Relaxed structures from a DFT study of SiHI2 adsorbed on Ni/Si-terminated NiSi(111) precovered with 1.9 (Cp) per nm²

They can include metastable forms and reference structures, such as a clean host or a free molecule. Learned potentials proposed many of the starting structures, and made any amorphous part.

A slab (C15H16I2Ni56Si65), relaxed in rev-vdW-DF2 with the first 68 atoms held:
154
Lattice="12.7812 0 0 -2.3901 12.0786 0 0 0 25" pbc="T T F"
Si 12.391 1.375 6
Si 5.402 4.395 6
Si 11.195 7.415 6
Si 4.207 10.434 6
Ni 7.761 0.351 6.214
Ni 0.773 3.371 6.214
Ni 6.566 6.391 6.214
Ni -0.422 9.41 6.214
Si 2.795 2.331 6.349
Si 8.588 5.351 6.349
Si 1.6 8.37 6.349
Si 7.393 11.39 6.349
Si 8.068 2.721 6.425
Si 1.08 5.741 6.425
Si 6.873 8.76 6.425
Si -0.115 11.78 6.425
Ni 10.09 1.681 6.56
Ni 3.102 4.701 6.56
Ni 8.895 7.721 6.56
Ni 1.907 10.74 6.56
Si 5.46 0.657 6.774
Si 11.253 3.677 6.774
Si 4.265 6.697 6.774
Si 10.058 9.716 6.774
Ni 4.741 2.824 7.511
Ni 10.534 5.844 7.511
Ni 3.546 8.863 7.511
Ni 9.339 11.883 7.511
Ni 1.213 1.257 7.78
Ni 7.007 4.277 7.78
Ni 0.018 7.296 7.78
Ni 5.811 10.316 7.78
Si 7.483 0.404 8.517
Si 0.494 3.424 8.517
Si 6.288 6.443 8.517
Si -0.701 9.463 8.517
Ni 8.646 2.4 8.731
Ni 1.658 5.42 8.731
Ni 7.451 8.439 8.731
Ni 0.463 11.459 8.731
Si 10.668 1.36 8.866
Si 3.16 1.75 8.942
Si 3.68 4.379 8.866
Si 8.953 4.77 8.942
Si 9.473 7.399 8.866
Si 1.965 7.789 8.942
Si 2.485 10.419 8.866
Si 7.758 10.809 8.942
Ni 5.182 0.71 9.077
Ni 10.975 3.73 9.077
Ni 3.987 6.749 9.077
Ni 9.78 9.769 9.077
Si 6.345 2.706 9.291
Si -0.643 5.725 9.291
Si 5.15 8.745 9.291
Si -1.838 11.765 9.291
Ni -0.167 1.853 10.028
Ni 5.627 4.873 10.028
Ni -1.362 7.892 10.028
Ni 4.432 10.912 10.028
Ni 9.087 0.286 10.296
Ni 2.099 3.305 10.296
Ni 7.892 6.325 10.296
Ni 0.903 9.345 10.296
Si 8.368 2.453 11.033
Si 1.38 5.472 11.033
Si 7.173 8.492 11.033
Si 0.185 11.512 11.033
Ni 3.736 1.449 11.252
Ni 9.519 4.471 11.262
Ni 2.559 7.494 11.267
Ni 8.329 10.515 11.272
Si 5.75 0.392 11.39
Si 11.044 0.771 11.418
Si 11.544 3.414 11.378
Si 4.596 6.423 11.396
Si 9.85 6.813 11.443
Si 10.339 9.437 11.408
Si 2.847 9.858 11.412
Si 4.064 3.786 11.463
Ni 6.088 2.735 11.583
Ni -0.899 5.746 11.568
Ni 4.864 8.769 11.555
Ni -2.102 11.782 11.568
Si 0.275 7.754 11.733
Si 1.465 1.724 11.814
Si 7.227 4.766 11.836
Si 6.057 10.761 11.853
Ni 7.658 0.875 12.612
Ni 0.67 3.909 12.611
Ni 6.525 6.94 12.625
Ni -0.543 9.945 12.6
Ni 9.931 2.33 12.769
Ni 2.962 5.381 12.776
Ni 8.772 8.392 12.812
Ni 1.73 11.4 12.795
Ni 11.598 0.382 13.617
Si 3.449 1.409 13.64
Si 9.229 4.38 13.637
Ni 10.472 6.383 13.65
Si 2.187 7.416 13.649
Ni 3.298 9.464 13.604
Ni 4.644 3.442 13.694
Si 8.022 10.435 13.671
Si 11.823 2.732 13.931
Si 4.861 5.857 13.936
Ni -0.101 7.711 13.89
Si 5.27 8.424 13.919
Si 3.643 11.78 13.93
Ni 1.118 1.735 14.035
Si 10.653 8.716 14.045
Si -1.401 11.586 13.995
Si 6.819 2.515 14.056
Ni 6.892 4.775 14.109
Si -0.16 5.506 14.075
Ni 5.688 10.68 14.103
Si 9.387 0.658 14.194
Si 2.414 3.722 14.197
Si 8.299 6.711 14.207
Si 1.103 9.725 14.237
C 6.218 0.345 15.741
C 7.176 1.57 15.749
C 12.037 3.354 15.748
C -1.086 10.745 15.728
C 0.199 4.59 15.769
H 6.701 4.705 15.821
C 10.775 9.497 15.834
C 8.612 0.974 15.919
C 1.645 4.02 15.93
C 0.354 10.19 15.967
C 0.124 2.199 16.17
Si 7.492 6.013 16.246
H 9.777 9.718 16.243
C 4.672 11.262 16.199
H 5.276 0.497 16.288
C 1.442 2.566 16.273
H 11.106 3.483 16.315
C 5.996 11.608 16.293
H 12.498 1.228 16.454
H 4.256 10.3 16.499
H 1.006 10.907 16.492
H -1.33 11.469 16.528
H 9.242 1.543 16.62
H 2.243 1.927 16.648
H 6.953 2.253 16.588
H 2.279 4.583 16.631
H -0.045 5.266 16.608
C -1.187 8.521 16.628
C 0.104 8.905 16.708
H 6.779 10.959 16.69
H 11.185 7.588 17.021
H 0.903 8.33 17.182
I 5.737 7.294 17.504
I 9.102 5.061 17.908

A slab (C15H16I2Ni56Si65), relaxed in rev-vdW-DF2 with the first 68 atoms held:
154
Lattice="12.7812 0 0 -2.3901 12.0786 0 0 0 25" pbc="T T F"
Si 12.391 1.375 6
Si 5.402 4.395 6
Si 11.195 7.415 6
Si 4.207 10.434 6
Ni 7.761 0.351 6.214
Ni 0.773 3.371 6.214
Ni 6.566 6.391 6.214
Ni -0.422 9.41 6.214
Si 2.795 2.331 6.349
Si 8.588 5.351 6.349
Si 1.6 8.37 6.349
Si 7.393 11.39 6.349
Si 8.068 2.721 6.425
Si 1.08 5.741 6.425
Si 6.873 8.76 6.425
Si -0.115 11.78 6.425
Ni 10.09 1.681 6.56
Ni 3.102 4.701 6.56
Ni 8.895 7.721 6.56
Ni 1.907 10.74 6.56
Si 5.46 0.657 6.774
Si 11.253 3.677 6.774
Si 4.265 6.697 6.774
Si 10.058 9.716 6.774
Ni 4.741 2.824 7.511
Ni 10.534 5.844 7.511
Ni 3.546 8.863 7.511
Ni 9.339 11.883 7.511
Ni 1.213 1.257 7.78
Ni 7.007 4.277 7.78
Ni 0.018 7.296 7.78
Ni 5.811 10.316 7.78
Si 7.483 0.404 8.517
Si 0.494 3.424 8.517
Si 6.288 6.443 8.517
Si -0.701 9.463 8.517
Ni 8.646 2.4 8.731
Ni 1.658 5.42 8.731
Ni 7.451 8.439 8.731
Ni 0.463 11.459 8.731
Si 10.668 1.36 8.866
Si 3.16 1.75 8.942
Si 3.68 4.379 8.866
Si 8.953 4.77 8.942
Si 9.473 7.399 8.866
Si 1.965 7.789 8.942
Si 2.485 10.419 8.866
Si 7.758 10.809 8.942
Ni 5.182 0.71 9.077
Ni 10.975 3.73 9.077
Ni 3.987 6.749 9.077
Ni 9.78 9.769 9.077
Si 6.345 2.706 9.291
Si -0.643 5.725 9.291
Si 5.15 8.745 9.291
Si -1.838 11.765 9.291
Ni -0.167 1.853 10.028
Ni 5.627 4.873 10.028
Ni -1.362 7.892 10.028
Ni 4.432 10.912 10.028
Ni 9.087 0.286 10.296
Ni 2.099 3.305 10.296
Ni 7.892 6.325 10.296
Ni 0.903 9.345 10.296
Si 8.368 2.453 11.033
Si 1.38 5.472 11.033
Si 7.173 8.492 11.033
Si 0.185 11.512 11.033
Ni 2.542 7.483 11.245
Ni 3.733 1.456 11.266
Ni 9.527 4.471 11.257
Ni 8.351 10.511 11.273
Si 5.735 0.372 11.406
Si 11.03 0.796 11.41
Si 11.537 3.411 11.392
Si 4.062 3.784 11.412
Si 4.558 6.429 11.377
Si 10.379 9.434 11.396
Si 9.853 6.81 11.465
Si 2.86 9.825 11.452
Ni 6.084 2.718 11.566
Ni -0.903 5.749 11.585
Ni 4.887 8.766 11.578
Ni -2.126 11.784 11.558
Si 6.067 10.772 11.731
Si 1.462 1.7 11.847
Si 7.256 4.745 11.816
Si 0.249 7.77 11.808
Ni 7.633 0.882 12.596
Ni 0.667 3.889 12.61
Ni 6.456 6.93 12.614
Ni -0.468 9.95 12.583
Ni 9.907 2.33 12.796
Ni 2.943 5.329 12.76
Ni 8.773 8.407 12.8
Ni 1.779 11.391 12.805
Ni 11.473 0.384 13.6
Ni 4.612 3.388 13.612
Si 9.235 4.423 13.645
Si 2.258 7.367 13.625
Si 3.428 1.355 13.665
Ni 10.43 6.458 13.69
Ni 3.436 9.401 13.687
Si 7.948 10.421 13.657
Si 11.828 2.699 13.915
Si 4.825 5.738 13.933
Ni 5.662 10.722 13.879
Si -1.728 11.407 13.932
Si 6.793 2.529 13.989
Ni 6.903 4.756 14.036
Si 10.691 8.891 13.971
Ni 1.087 1.588 14.096
Si -0.171 5.539 14.07
Ni -0.083 7.806 14.089
Si 5.595 8.521 14.079
Si 3.649 11.745 14.054
Si 9.278 0.646 14.234
Si 2.4 3.65 14.183
Si 8.194 6.745 14.204
Si 1.247 9.683 14.172
C 7.109 1.698 15.723
C 12.011 3.335 15.724
C 0.188 4.557 15.742
C 6.174 0.465 15.838
C 5.027 6.363 15.753
C 5.966 7.604 15.77
C 1.624 3.962 15.906
C 7.414 7.041 15.932
C 8.541 1.128 15.964
H 5.181 0.709 16.244
C 0.072 2.172 16.185
C 5.903 5.214 16.182
C 1.396 2.517 16.279
H 11.07 3.494 16.273
C 7.219 5.59 16.284
H 4.091 6.489 16.317
Si 0.104 8.021 16.276
H 12.434 1.212 16.49
H 9.203 1.844 16.478
H 6.875 2.429 16.519
H 5.502 4.24 16.465
H 2.253 4.526 16.611
H -0.041 5.203 16.609
H 8.045 7.609 16.63
H 5.726 8.281 16.607
H 2.18 1.87 16.677
H 8.026 4.957 16.659
C 4.588 11.57 16.651
C 5.884 11.938 16.727
I 0.592 10.563 16.865
H 1.283 7.473 17.04
H 4.166 10.649 17.055
H 6.675 11.36 17.211
I 10.995 7.431 17.846

A slab (C15H16I2Ni56Si65), relaxed in rev-vdW-DF2 with the first 68 atoms held:
154
Lattice="12.7812 0 0 -2.3901 12.0786 0 0 0 25" pbc="T T F"
Si 12.391 1.375 6
Si 5.402 4.395 6
Si 11.195 7.415 6
Si 4.207 10.434 6
Ni 7.761 0.351 6.214
Ni 0.773 3.371 6.214
Ni 6.566 6.391 6.214
Ni -0.422 9.41 6.214
Si 2.795 2.331 6.349
Si 8.588 5.351 6.349
Si 1.6 8.37 6.349
Si 7.393 11.39 6.349
Si 8.068 2.721 6.425
Si 1.08 5.741 6.425
Si 6.873 8.76 6.425
Si -0.115 11.78 6.425
Ni 10.09 1.681 6.56
Ni 3.102 4.701 6.56
Ni 8.895 7.721 6.56
Ni 1.907 10.74 6.56
Si 5.46 0.657 6.774
Si 11.253 3.677 6.774
Si 4.265 6.697 6.774
Si 10.058 9.716 6.774
Ni 4.741 2.824 7.511
Ni 10.534 5.844 7.511
Ni 3.546 8.863 7.511
Ni 9.339 11.883 7.511
Ni 1.213 1.257 7.78
Ni 7.007 4.277 7.78
Ni 0.018 7.296 7.78
Ni 5.811 10.316 7.78
Si 7.483 0.404 8.517
Si 0.494 3.424 8.517
Si 6.288 6.443 8.517
Si -0.701 9.463 8.517
Ni 8.646 2.4 8.731
Ni 1.658 5.42 8.731
Ni 7.451 8.439 8.731
Ni 0.463 11.459 8.731
Si 10.668 1.36 8.866
Si 3.16 1.75 8.942
Si 3.68 4.379 8.866
Si 8.953 4.77 8.942
Si 9.473 7.399 8.866
Si 1.965 7.789 8.942
Si 2.485 10.419 8.866
Si 7.758 10.809 8.942
Ni 5.182 0.71 9.077
Ni 10.975 3.73 9.077
Ni 3.987 6.749 9.077
Ni 9.78 9.769 9.077
Si 6.345 2.706 9.291
Si -0.643 5.725 9.291
Si 5.15 8.745 9.291
Si -1.838 11.765 9.291
Ni -0.167 1.853 10.028
Ni 5.627 4.873 10.028
Ni -1.362 7.892 10.028
Ni 4.432 10.912 10.028
Ni 9.087 0.286 10.296
Ni 2.099 3.305 10.296
Ni 7.892 6.325 10.296
Ni 0.903 9.345 10.296
Si 8.368 2.453 11.033
Si 1.38 5.472 11.033
Si 7.173 8.492 11.033
Si 0.185 11.512 11.033
Ni 3.731 1.448 11.25
Ni 9.529 4.473 11.27
Ni 2.557 7.494 11.273
Ni 8.329 10.509 11.272
Si 5.747 0.4 11.39
Si 11.045 0.766 11.418
Si 11.54 3.406 11.384
Si 4.583 6.41 11.408
Si 10.322 9.419 11.425
Si 2.847 9.859 11.409
Si 4.063 3.785 11.491
Si 9.847 6.806 11.459
Ni 4.861 8.766 11.549
Ni 6.092 2.744 11.604
Ni -0.903 5.745 11.575
Ni -2.103 11.773 11.565
Si 7.238 4.755 11.748
Si 0.271 7.75 11.732
Si 1.459 1.724 11.815
Si 6.059 10.756 11.854
Ni 7.655 0.864 12.612
Ni 0.659 3.909 12.614
Ni 6.504 6.936 12.585
Ni -0.549 9.935 12.592
Ni 9.924 2.318 12.773
Ni 2.972 5.392 12.792
Ni 8.756 8.341 12.835
Ni 1.725 11.396 12.793
Ni 11.597 0.362 13.612
Si 3.441 1.41 13.637
Ni 3.293 9.454 13.594
Ni 4.638 3.438 13.729
Si 9.176 4.347 13.671
Ni 10.412 6.369 13.671
Si 2.173 7.408 13.656
Si 8.02 10.404 13.671
Si 11.812 2.715 13.935
Ni 6.853 4.717 13.911
Ni -0.121 7.696 13.883
Si 5.262 8.395 13.903
Si 3.641 11.771 13.926
Ni 1.111 1.735 14.036
Si 4.894 5.839 14.006
Si -1.384 11.585 13.982
Si 6.844 2.507 14.096
Si -0.221 5.491 14.085
Si 10.633 8.699 14.056
Ni 5.679 10.653 14.101
Si 9.386 0.63 14.191
Si 2.403 3.734 14.2
Si 8.173 6.597 14.237
Si 1.099 9.705 14.224
C 6.222 0.315 15.742
C -1.068 10.749 15.714
C 7.188 1.533 15.766
C 12.022 3.332 15.754
C 0.174 4.575 15.775
C 10.789 9.509 15.835
C 8.62 0.925 15.922
C 1.625 4.016 15.931
C 0.369 10.19 15.955
C 0.12 2.18 16.164
H 9.797 9.75 16.245
C 4.668 11.22 16.186
H 5.282 0.468 16.293
C 1.435 2.557 16.263
H 11.091 3.452 16.325
C 5.995 11.555 16.279
H 12.502 1.206 16.448
H 4.246 10.26 16.487
H 1.029 10.912 16.464
H -1.307 11.478 16.511
H 9.255 1.479 16.63
H 2.242 1.924 16.636
H 6.971 2.208 16.612
H 2.253 4.577 16.638
H -0.072 5.247 16.615
Si 7.897 6.907 16.559
C -1.177 8.541 16.644
C 0.115 8.92 16.718
H 6.773 10.901 16.678
H 11.197 7.614 17.052
H 8.611 8.071 17.173
H 0.912 8.348 17.199
I 5.571 7.231 17.455
I 8.86 4.939 17.766
